Relaxed surfaces of La8GaAl7O24 (Pm-3m)

Miller indices refer to the conventional cell with roughly a = 7.7 Å. A slab's termination, or an adsorbate's site, needn't be the most stable one. Unless it was free, the lattice is the bulk crystal's, which may come from another functional.

A (110) slab (14 Al, 2 Ga, 16 La and 48 O atoms), relaxed in r2SCAN with the first 32 atoms held:
80
Lattice="7.5971 0 0 0 10.7439 0 0 0 26.3784" pbc="T T F"
Al 0 0 11.845
O 1.902 0 11.845
Al 3.799 0 11.845
O 5.695 0 11.845
La 1.904 2.68 11.845
La 5.693 2.68 11.845
Ga 0 5.372 11.845
O 1.939 5.372 11.845
Al 3.799 5.372 11.845
O 5.658 5.372 11.845
La 1.904 8.064 11.845
La 5.693 8.064 11.845
O 0 1.339 13.185
O 3.799 1.341 13.186
O 0 4.001 13.217
O 3.799 4.025 13.192
O 0 6.743 13.217
O 3.799 6.718 13.192
O 0 9.404 13.185
O 3.799 9.403 13.186
La 1.904 0 14.525
La 5.693 0 14.525
Al 0 2.686 14.531
O 1.904 2.686 14.531
Al 3.799 2.686 14.531
O 5.693 2.686 14.531
La 1.904 5.372 14.538
La 5.693 5.372 14.538
Al 0 8.058 14.531
O 1.904 8.058 14.531
Al 3.799 8.058 14.531
O 5.693 8.058 14.531
O 0 1.389 7.868
O 3.799 1.383 7.875
O 0 9.355 7.868
O 3.799 9.361 7.875
La 1.902 0 8.315
La 5.695 0 8.315
O 1.912 2.94 9.122
O 5.685 2.94 9.122
O 1.912 7.804 9.122
O 5.685 7.804 9.122
Al 0 2.511 9.213
Al 3.799 2.513 9.222
Al 0 8.233 9.213
Al 3.799 8.231 9.222
La 1.91 5.372 9.371
La 5.687 5.372 9.371
O 0 4.111 10.285
O 0 6.633 10.285
O 3.799 4.12 10.358
O 3.799 6.624 10.358
O 0 1.465 10.644
O 3.799 1.463 10.648
O 0 9.279 10.644
O 3.799 9.281 10.648
O 0 4.062 15.779
O 3.799 4.06 15.78
O 0 6.682 15.779
O 3.799 6.683 15.78
O 3.799 1.346 15.969
O 0 1.373 15.977
O 0 9.371 15.977
O 3.799 9.398 15.969
Al 3.799 0 17.071
O 1.9 5.372 17.105
O 5.697 5.372 17.105
Ga 0 0 17.162
La 1.902 2.968 17.323
La 5.695 2.968 17.323
Al 0 5.372 17.299
Al 3.799 5.372 17.305
La 1.902 7.775 17.323
La 5.695 7.775 17.323
O 1.973 0 17.598
O 5.624 0 17.598
O 0 3.787 18.311
O 3.799 3.791 18.313
O 0 6.957 18.311
O 3.799 6.953 18.313

A (110) slab (14 Al, 2 Ga, 16 La and 48 O atoms), relaxed in r2SCAN with the first 40 atoms held:
80
Lattice="7.5971 0 0 0 10.7439 0 0 0 25.0444" pbc="T T F"
La 1.904 0 10.5
La 5.693 0 10.5
Al 0 2.686 10.506
O 1.904 2.686 10.506
Al 3.799 2.686 10.506
O 5.693 2.686 10.506
La 1.904 5.372 10.512
La 5.693 5.372 10.512
Al 0 8.058 10.506
O 1.904 8.058 10.506
Al 3.799 8.058 10.506
O 5.693 8.058 10.506
O 3.799 1.347 11.845
O 0 1.371 11.821
O 0 9.372 11.821
O 3.799 9.397 11.845
O 0 4.032 11.852
O 3.799 4.031 11.851
O 0 6.711 11.852
O 3.799 6.713 11.851
Ga 0 0 13.192
O 1.939 0 13.192
Al 3.799 0 13.192
O 5.658 0 13.192
La 1.904 2.692 13.192
La 5.693 2.692 13.192
Al 0 5.372 13.192
O 1.902 5.372 13.192
Al 3.799 5.372 13.192
O 5.695 5.372 13.192
La 1.904 8.051 13.192
La 5.693 8.051 13.192
O 3.799 1.347 14.538
O 0 4.032 14.531
O 3.799 4.031 14.533
O 0 6.711 14.531
O 3.799 6.713 14.533
O 3.799 9.397 14.538
O 0 1.371 14.563
O 0 9.372 14.563
Ga 0 5.372 6.394
O 2.189 5.372 7.359
O 5.408 5.372 7.359
Al 0 0 7.607
O 2.09 0 7.584
O 5.507 0 7.584
La 1.742 2.83 7.927
La 5.855 2.83 7.927
La 1.742 7.914 7.927
La 5.855 7.914 7.927
Al 3.799 0 8.021
Al 3.799 5.372 7.955
O 0 1.332 8.963
O 3.799 1.439 9.046
O 3.799 3.981 9.04
O 3.799 6.763 9.04
O 3.799 9.305 9.046
O 0 9.412 8.963
O 0 3.912 9.094
O 0 6.832 9.094
O 1.901 2.712 15.69
O 5.696 2.712 15.69
O 1.901 8.032 15.69
O 5.696 8.032 15.69
Al 0 2.713 15.901
Al 3.799 2.692 15.888
Al 0 8.031 15.901
Al 3.799 8.052 15.888
La 1.893 0 16.418
La 5.704 0 16.418
La 1.909 5.372 16.412
La 5.688 5.372 16.412
O 0 1.344 17.117
O 3.799 1.323 17.106
O 0 4.072 17.132
O 3.799 4.052 17.122
O 0 6.672 17.132
O 3.799 6.692 17.122
O 0 9.4 17.117
O 3.799 9.421 17.106

A (211) slab (28 Al, 4 Ga, 32 La and 96 O atoms), relaxed in r2SCAN with the first 48 atoms held:
160
Lattice="10.7439 0 0 0 13.1585 0 0 0 28.0428" pbc="T T F"
O 1.347 5.48 12.473
O 4.031 5.484 12.47
O 6.713 5.484 12.47
O 9.397 5.48 12.473
O 4.001 12.039 12.487
O 6.743 12.039 12.487
O 1.339 12.065 12.469
O 9.404 12.065 12.469
O 0 1.098 13.249
Al 2.686 4.386 13.246
Al 8.058 4.386 13.246
O 0 7.653 13.214
La 2.692 7.673 13.243
O 5.372 7.674 13.244
La 8.051 7.673 13.243
Al 2.686 10.965 13.246
Al 8.058 10.965 13.246
La 2.68 1.099 13.25
O 5.372 1.12 13.279
La 8.064 1.099 13.25
O 1.341 3.288 14.023
O 4.025 3.292 14.02
O 6.718 3.292 14.02
O 9.403 3.288 14.023
O 1.371 9.892 14.005
O 4.032 9.866 14.024
O 6.711 9.866 14.024
O 9.372 9.892 14.005
Al 0 2.193 14.797
Al 5.372 2.193 14.797
La 0 5.475 14.797
O 2.686 5.48 14.793
La 5.372 5.485 14.79
O 8.058 5.48 14.793
Ga 0 8.772 14.797
Al 5.372 8.772 14.797
La 0 12.07 14.797
O 2.686 12.065 14.801
La 5.372 12.059 14.805
O 8.058 12.065 14.801
O 1.341 1.098 15.571
O 4.025 1.094 15.575
O 6.718 1.094 15.575
O 9.403 1.098 15.571
O 1.371 7.653 15.589
O 4.032 7.679 15.571
O 6.711 7.679 15.571
O 9.372 7.653 15.589
O 4.094 5.485 8.038
O 6.65 5.485 8.038
O 1.278 12.067 8.034
O 9.466 12.067 8.034
La 0 0.738 8.421
La 5.372 7.304 8.421
O 2.984 0.915 8.703
O 7.76 0.915 8.703
La 5.372 1.272 8.722
O 2.396 7.494 8.712
O 8.348 7.494 8.712
Al 5.372 4.447 8.768
La 0 7.841 8.765
Al 0 11.027 8.763
Ga 0 4.09 8.895
Al 5.372 10.635 8.934
O 1.497 3.239 9.07
O 9.247 3.239 9.07
O 3.95 9.806 9.163
O 6.794 9.806 9.163
O 4.135 3.245 9.439
O 6.608 3.245 9.439
O 1.243 9.827 9.432
O 9.501 9.827 9.432
O 5.372 12.178 9.627
O 0 5.613 9.837
La 2.772 5.53 10.005
La 7.972 5.53 10.005
La 2.603 12.109 9.985
La 8.141 12.109 9.985
Al 2.73 2.151 10.053
Al 8.014 2.151 10.053
Al 2.645 8.728 10.064
Al 8.099 8.728 10.064
O 5.372 5.46 10.276
O 0 12.041 10.272
O 1.311 1.123 10.851
O 9.432 1.123 10.851
O 4.051 7.685 10.876
O 6.693 7.685 10.876
O 4.022 1.127 11.017
O 6.721 1.127 11.017
O 1.316 7.683 11.017
O 9.428 7.683 11.017
Al 0 0.001 11.692
O 2.606 3.274 11.662
La 5.372 3.297 11.72
O 8.138 3.274 11.662
Al 5.372 6.573 11.696
O 2.755 9.838 11.669
O 7.989 9.838 11.669
La 0 9.874 11.716
Ga 5.372 0.014 11.758
La 0 3.19 11.843
Al 0 6.598 11.757
La 5.372 9.736 11.837
La 2.699 3.371 16.338
La 8.045 3.371 16.338
Al 2.689 6.569 16.325
Al 8.055 6.569 16.325
La 2.69 9.958 16.335
La 8.054 9.958 16.335
Al 2.689 13.153 16.323
Al 8.055 13.153 16.323
O 0 3.298 16.362
O 5.372 3.275 16.364
O 0 9.895 16.425
O 5.372 9.874 16.374
O 1.361 5.461 17.097
O 3.982 5.478 17.094
O 6.762 5.478 17.094
O 9.383 5.461 17.097
O 1.367 12.05 17.093
O 4.008 12.036 17.091
O 6.736 12.036 17.091
O 9.377 12.05 17.093
La 0 1.073 17.831
La 0 7.649 17.839
La 5.372 7.672 17.836
O 2.687 1.085 17.873
La 5.372 1.068 17.85
O 8.057 1.085 17.873
O 2.682 7.676 17.874
O 8.062 7.676 17.874
Al 0 4.412 18.008
Al 0 11.004 18.029
Al 5.372 11.003 18.03
Ga 5.372 4.427 18.099
O 1.338 3.287 18.738
O 9.406 3.287 18.738
O 3.992 3.266 18.824
O 6.751 3.266 18.824
O 1.357 9.895 18.766
O 4.024 9.871 18.755
O 6.719 9.871 18.755
O 9.387 9.895 18.766
Al 2.647 2.248 19.268
Al 8.097 2.248 19.268
O 0 5.789 19.29
Al 2.681 8.853 19.253
Al 8.063 8.853 19.253
O 0 12.376 19.286
O 5.372 12.383 19.288
O 5.372 5.881 19.352
La 2.65 5.683 19.488
La 8.094 5.683 19.488
La 2.658 12.24 19.48
La 8.086 12.24 19.48
O 2.605 1.035 20.468
O 8.139 1.035 20.468
O 2.638 7.644 20.461
O 8.106 7.644 20.461

A (210) slab (28 Al, 4 Ga, 32 La and 96 O atoms), relaxed in r2SCAN with the first 60 atoms held:
160
Lattice="7.5971 0 0 0 16.9875 0 0 0 28.3912" pbc="T T F"
O 0 5.928 12.037
Al 0 1.699 12.073
O 1.902 1.699 12.073
Al 3.799 1.699 12.073
O 5.695 1.699 12.073
O 3.799 5.943 12.069
Al 0 10.193 12.073
O 1.904 10.193 12.073
Al 3.799 10.193 12.073
O 5.693 10.193 12.073
O 3.799 14.442 12.077
O 0 14.457 12.109
O 0 0.004 12.92
O 3.799 0.002 12.921
La 1.904 4.241 12.92
La 5.693 4.241 12.92
O 0 8.53 12.904
O 3.799 8.498 12.92
La 1.904 12.739 12.929
La 5.693 12.739 12.929
O 0 2.546 13.767
O 3.799 2.547 13.769
Ga 0 6.795 13.772
O 1.939 6.795 13.772
Al 3.799 6.795 13.772
O 5.658 6.795 13.772
O 0 11.044 13.776
O 3.799 11.043 13.774
Al 0 15.289 13.772
O 1.904 15.289 13.772
Al 3.799 15.289 13.772
O 5.693 15.289 13.772
La 1.904 0.851 14.615
La 5.693 0.851 14.615
O 0 5.06 14.639
O 3.799 5.092 14.623
La 1.904 9.349 14.623
La 5.693 9.349 14.623
O 0 13.586 14.623
O 3.799 13.588 14.622
O 0 16.12 15.435
Al 0 3.398 15.471
O 1.904 3.398 15.471
Al 3.799 3.398 15.471
O 5.693 3.398 15.471
O 3.799 7.647 15.475
O 0 7.662 15.506
Al 0 11.891 15.471
O 1.902 11.891 15.471
Al 3.799 11.891 15.471
O 5.695 11.891 15.471
O 3.799 16.136 15.466
O 0 1.735 16.302
O 3.799 1.703 16.318
La 1.904 5.944 16.326
La 5.693 5.944 16.326
O 0 10.197 16.318
O 3.799 10.195 16.319
La 1.904 14.433 16.318
La 5.693 14.433 16.318
O 0 1.735 8.1
O 3.799 1.735 8.113
La 1.901 5.924 8.132
La 5.696 5.924 8.132
O 0 10.202 8.105
O 3.799 10.202 8.098
La 1.908 14.439 8.112
La 5.689 14.439 8.112
O 0 12.983 8.409
O 0 4.489 8.503
O 3.799 4.495 8.504
O 1.904 8.281 8.499
O 5.693 8.281 8.499
O 3.799 12.987 8.486
O 1.908 16.798 8.484
O 5.689 16.798 8.484
Al 0 0.115 8.798
Al 3.799 0.105 8.811
Al 0 8.58 8.816
Al 3.799 8.58 8.816
La 1.901 2.495 9.313
La 5.696 2.495 9.313
La 1.905 10.979 9.293
La 5.692 10.979 9.293
O 0 15.347 9.328
O 0 6.821 9.383
O 3.799 6.825 9.409
O 3.799 15.331 9.386
O 1.901 5.141 10.315
O 5.696 5.141 10.315
O 1.939 13.654 10.309
O 5.658 13.654 10.309
Al 0 5.063 10.386
Al 3.799 5.078 10.401
Ga 0 13.566 10.382
Al 3.799 13.57 10.397
O 0 0.729 10.467
O 3.799 0.734 10.472
O 0 9.213 10.469
O 3.799 9.229 10.467
O 0 3.372 11.087
O 3.799 3.383 11.099
O 0 11.824 11.087
O 3.799 11.875 11.093
La 1.904 7.703 11.415
La 5.693 7.703 11.415
La 1.903 16.198 11.42
La 5.694 16.198 11.42
O 1.935 0.046 17.096
O 5.662 0.046 17.096
O 0 4.224 17.127
O 3.799 4.224 17.122
O 1.9 8.538 17.103
O 5.697 8.538 17.103
O 0 12.7 17.126
O 3.799 12.717 17.119
Ga 0 0.005 17.218
Al 3.799 -0.001 17.201
Al 0 8.494 17.204
Al 3.799 8.493 17.197
O 0 15.199 17.848
O 0 6.76 17.856
O 3.799 6.762 17.852
O 3.799 15.254 17.858
La 1.905 2.673 18.045
La 5.692 2.673 18.045
La 1.895 11.153 18.042
La 5.702 11.153 18.042
O 1.901 5.111 18.71
O 5.696 5.111 18.71
O 1.903 13.603 18.718
O 5.694 13.603 18.718
Al 0 5.12 18.949
O 0 9.237 18.941
O 3.799 9.258 18.932
O 0 0.745 19.024
O 3.799 0.763 18.952
Al 3.799 5.12 18.953
Al 0 13.618 18.957
Al 3.799 13.606 18.955
O 0 3.367 19.603
O 3.799 3.366 19.594
O 3.799 11.849 19.6
O 0 11.873 19.596
La 1.9 7.443 19.745
La 5.697 7.443 19.745
La 1.906 15.938 19.756
La 5.691 15.938 19.756
Al 0 1.838 20.413
Al 3.799 1.823 20.386
O 0 6.307 20.383
O 3.799 6.306 20.382
Al 3.799 10.299 20.381
O 0 14.809 20.386
O 3.799 14.798 20.391
Ga 0 10.3 20.479
O 1.911 1.506 20.748
O 5.686 1.506 20.748
O 1.965 9.931 20.77
O 5.632 9.931 20.77

A (221) slab (35 Al, 5 Ga, 40 La and 120 O atoms), relaxed in r2SCAN with the first 68 atoms held:
200
Lattice="10.7439 0 0 5.3719 16.1158 0 0 0 28.3018" pbc="T T F"
O 2.686 4.472 12.25
La 5.372 4.474 12.244
O 8.058 4.472 12.25
O 10.744 12.497 12.238
La 10.744 4.47 12.256
O 5.372 12.532 12.251
La 8.051 12.53 12.25
La 13.436 12.53 12.25
O 1.341 2.238 12.887
O 4.025 2.239 12.881
O 6.718 2.239 12.881
O 9.403 2.238 12.887
Al 2.686 6.267 12.885
Al 8.058 6.267 12.885
O 4.031 10.297 12.883
O 6.713 10.297 12.883
O 9.397 10.295 12.888
O 12.09 10.295 12.888
Al 5.372 14.325 12.885
Ga 10.744 14.325 12.885
O 0 0.003 13.519
La 2.68 0.004 13.519
O 5.372 0.038 13.531
La 8.064 0.004 13.519
La 5.372 8.064 13.513
O 8.058 8.063 13.519
La 10.744 8.06 13.525
O 13.43 8.063 13.519
O 4.001 5.829 14.124
O 6.743 5.829 14.124
O 6.711 13.879 14.148
O 14.776 13.879 14.148
Al 5.372 1.791 14.151
Al 10.744 1.791 14.151
O 9.404 5.818 14.154
O 12.083 5.818 14.154
Al 8.058 9.849 14.151
Al 13.43 9.849 14.151
O 9.372 13.868 14.178
O 12.115 13.868 14.178
O 5.372 3.543 14.771
La 2.68 3.577 14.782
La 8.064 3.577 14.782
O 10.744 3.579 14.783
La 5.372 11.637 14.776
O 8.058 11.634 14.782
La 10.744 11.633 14.789
O 13.43 11.634 14.782
O 1.341 1.344 15.415
O 4.025 1.342 15.42
O 6.718 1.342 15.42
O 9.403 1.344 15.415
Ga 5.372 5.372 15.417
Al 10.744 5.372 15.417
O 4.025 9.402 15.414
O 6.718 9.402 15.414
O 9.403 9.4 15.419
O 12.085 9.4 15.419
Al 8.058 13.43 15.417
Al 13.43 13.43 15.417
La 5.372 15.227 16.046
La 2.68 7.167 16.052
O 5.372 7.2 16.064
La 8.064 7.167 16.052
O 10.744 7.165 16.051
O 8.058 15.225 16.052
La 10.744 15.223 16.058
O 13.43 15.225 16.052
O 10.731 2.351 7.865
O 12.913 10.04 8.039
O 6.714 12.279 7.984
O 3.721 4.069 8.065
O 7.033 4.121 8.059
O 4.186 11.757 8.077
Ga 10.759 0.59 8.181
Al 13.388 8.434 8.243
La 5.839 10.075 8.165
O 8.279 10.299 8.16
O 5.392 2.012 8.401
La 3.165 1.756 8.529
La 7.628 1.817 8.558
La 10.416 9.674 8.617
Al 5.398 3.815 8.892
O 12.167 7.458 8.87
O 4.097 7.967 8.943
O 6.764 15.86 8.883
O 14.745 15.876 8.896
O 9.396 7.699 9.123
O 6.725 7.818 9.229
Al 13.522 11.576 9.154
Al 7.963 11.773 9.182
O 12.095 15.737 9.213
O 9.415 15.767 9.238
Al 10.721 3.481 9.277
La 5.318 13.386 9.332
O 10.693 5.198 9.495
La 7.881 5.715 9.461
La 2.811 5.328 9.689
O 13.476 13.4 9.671
La 10.792 13.848 9.725
O 5.319 5.45 9.777
O 8.169 13.434 9.843
O 11.949 11.302 10.113
O 1.398 3.071 10.227
Ga 10.742 7.044 10.241
O 9.386 2.952 10.261
Al 5.355 7.274 10.301
O 6.628 11.101 10.299
O 9.323 11.158 10.331
Al 8.067 15.236 10.341
Al 13.455 15.22 10.299
O 4.05 3.095 10.432
O 6.666 3.09 10.422
O 3.829 11.026 10.516
O 2.614 0.898 11.027
O 8.078 0.88 11.04
La 5.391 0.955 11.001
La 7.982 8.892 10.992
O 10.851 9.006 10.959
La 10.731 0.826 11.21
O 5.323 8.92 11.159
La 13.444 8.969 11.198
O 3.947 6.763 11.544
Al 2.708 2.67 11.623
Al 8.032 2.709 11.609
O 12.062 6.647 11.599
O 9.406 6.684 11.644
Al 5.34 10.729 11.612
Al 10.718 10.786 11.56
O 12.146 14.728 11.601
O 6.7 14.826 11.591
O 14.799 14.831 11.572
O 6.684 6.715 11.652
O 9.37 14.82 11.655
O 12.186 4.91 16.59
O 14.791 12.971 16.612
Al 2.702 0.904 16.673
Al 8.034 0.879 16.68
O 9.411 4.879 16.696
Al 10.745 8.941 16.693
Al 5.364 8.977 16.712
O 6.723 13.029 16.708
O 9.344 12.951 16.747
O 12.062 13.003 16.669
O 4.103 4.818 16.787
O 6.761 4.994 16.751
La 5.361 2.549 17.149
La 8.109 10.725 17.11
O 10.712 10.785 17.148
O 2.704 2.664 17.347
O 7.918 2.71 17.295
La 13.32 10.827 17.323
La 10.726 2.887 17.356
O 5.513 10.702 17.366
O 4.105 0.527 17.878
O 6.658 0.541 17.923
O 12.123 8.645 17.933
O 9.332 8.733 17.918
O 1.417 0.407 17.991
O 9.389 0.625 18.011
Al 2.635 4.488 18.017
Al 8.071 4.492 18.026
O 4.069 8.5 18.016
Al 10.723 12.447 18
Ga 5.358 12.635 18.033
O 6.671 8.382 18.075
La 5.408 6.248 18.371
O 2.921 6.285 18.461
O 8.08 6.313 18.611
La 8.232 14.349 18.619
O 10.679 14.297 18.551
O 5.23 14.451 18.661
La 13.21 13.989 18.867
Al 10.735 0.013 18.976
O 12.01 3.942 19.096
Al 13.315 7.913 19.117
O 12.073 11.921 19.085
O 9.276 3.784 19.206
Al 8.197 8.097 19.157
O 14.736 11.985 19.159
O 6.631 4.151 19.325
O 9.401 11.828 19.3
La 10.571 5.901 19.357
Al 10.758 16.036 19.364
O 3.868 3.977 19.475
O 6.727 12.311 19.523
La 8.081 1.695 19.724
La 4.989 10.071 19.737
La 2.484 1.731 19.793
Al 5.321 3.394 20.038
La 11.044 9.463 20.011
Al 7.981 11.319 20.04
O 5.479 1.736 20.14
O 13.655 9.355 20.15
O 7.575 9.687 20.157
O 12.423 15.68 20.225
O 9.044 15.795 20.198
O 10.945 1.058 20.303
O 12.03 7.389 20.26
O 9.444 7.812 20.384
